Relaxed structures: AlP0.5625Sb0.4375/Al0.5Ga0.5As on GaAs(001)

Each layer is strained to the substrate's lattice, and an alloy is one quasirandom cell.

A superlattice of the two layers (Al36As24Ga12P15Sb9), relaxed in r2SCAN:
96
Lattice="7.9917 0 0 0 7.9917 0 0 0 34.5648" pbc="T T T"
Al 0.119 0.031 0.726
Al 3.86 7.989 0.774
Al 4.006 3.994 0.905
Al 7.987 3.962 0.861
P 1.969 0.026 2.197
P 1.979 3.975 2.198
Sb 6.007 0.015 2.258
P 6.02 3.96 2.267
Al 1.899 5.991 3.486
Al 1.984 2.01 3.586
Al 6.149 5.845 3.701
Al 5.994 2.123 3.797
P 0.072 2.02 5.029
P 3.91 2.028 5.032
P 0.106 5.97 5.041
Sb 3.947 5.983 5.109
Al 0.134 0.01 6.365
Al 0.154 3.986 6.393
Al 3.841 0.191 6.536
Al 3.82 3.822 6.567
P 1.932 0.058 7.945
Sb 6.038 0.071 7.958
P 1.927 3.94 7.955
Sb 6.035 3.937 7.967
Al 1.975 5.978 9.21
Al 1.859 2.019 9.382
Al 5.972 6.005 9.526
Al 6.191 1.998 9.706
P 0.131 2.038 11.034
Sb 3.931 2.019 11.02
Sb 0.083 5.974 11.024
Sb 3.875 5.955 11.033
Al 0.179 0.167 12.462
Al 3.784 -0.001 12.639
Al 0.05 3.845 12.587
Al 3.967 3.977 12.753
Sb 6.035 0.035 13.966
P 1.948 3.945 14.05
P 6.055 3.919 13.982
P 1.916 0.056 14.073
Al 1.828 5.984 15.309
Al 6.188 5.833 15.372
Al 1.982 2.017 15.484
Al 5.996 2.116 15.551
Sb 3.992 5.973 16.777
P 0.01 2.023 16.857
P 3.976 2.032 16.851
P 0.027 5.962 16.851
Al 7.988 0.004 18.167
Ga 0.03 3.986 18.227
Ga 4.004 0.119 18.26
Ga 3.968 3.89 18.314
As 1.974 0.021 19.648
As 6.022 0.027 19.655
As 1.976 3.973 19.719
As 6.016 3.972 19.668
Al 1.973 1.98 21.126
Al 6.023 1.996 21.118
Al 1.999 6.009 21.08
Ga 5.991 5.995 21.07
As 4 1.99 22.517
As 0 6.001 22.513
As 3.996 6.001 22.511
As 0 1.992 22.569
Ga 3.999 3.998 23.948
Al 0.002 4.01 23.956
Al 4 7.99 23.956
Al 7.991 7.979 23.97
As 2 3.997 25.384
As 5.995 3.999 25.382
As 2.003 7.99 25.385
As 5.992 7.988 25.383
Al 2 1.998 26.814
Ga 5.992 1.996 26.811
Ga 2.002 5.992 26.816
Ga 5.992 5.995 26.812
As 3.998 1.993 28.241
As 7.99 1.99 28.241
As 4.001 5.998 28.238
As 7.989 6 28.241
Ga 4.01 4.001 29.653
Ga 7.979 3.997 29.657
Al 0.002 7.991 29.682
Ga 3.997 7.987 29.677
As 2.003 3.999 31.051
As 5.99 3.996 31.105
As 2.001 7.986 31.117
As 5.993 7.989 31.113
Al 2.017 2.033 32.495
Al 5.977 1.997 32.535
Al 2 5.956 32.512
Ga 5.992 5.991 32.55
As 0.019 2.035 33.906
As 3.979 2.03 33.97
As 0.02 5.959 33.967
As 3.974 5.957 33.973
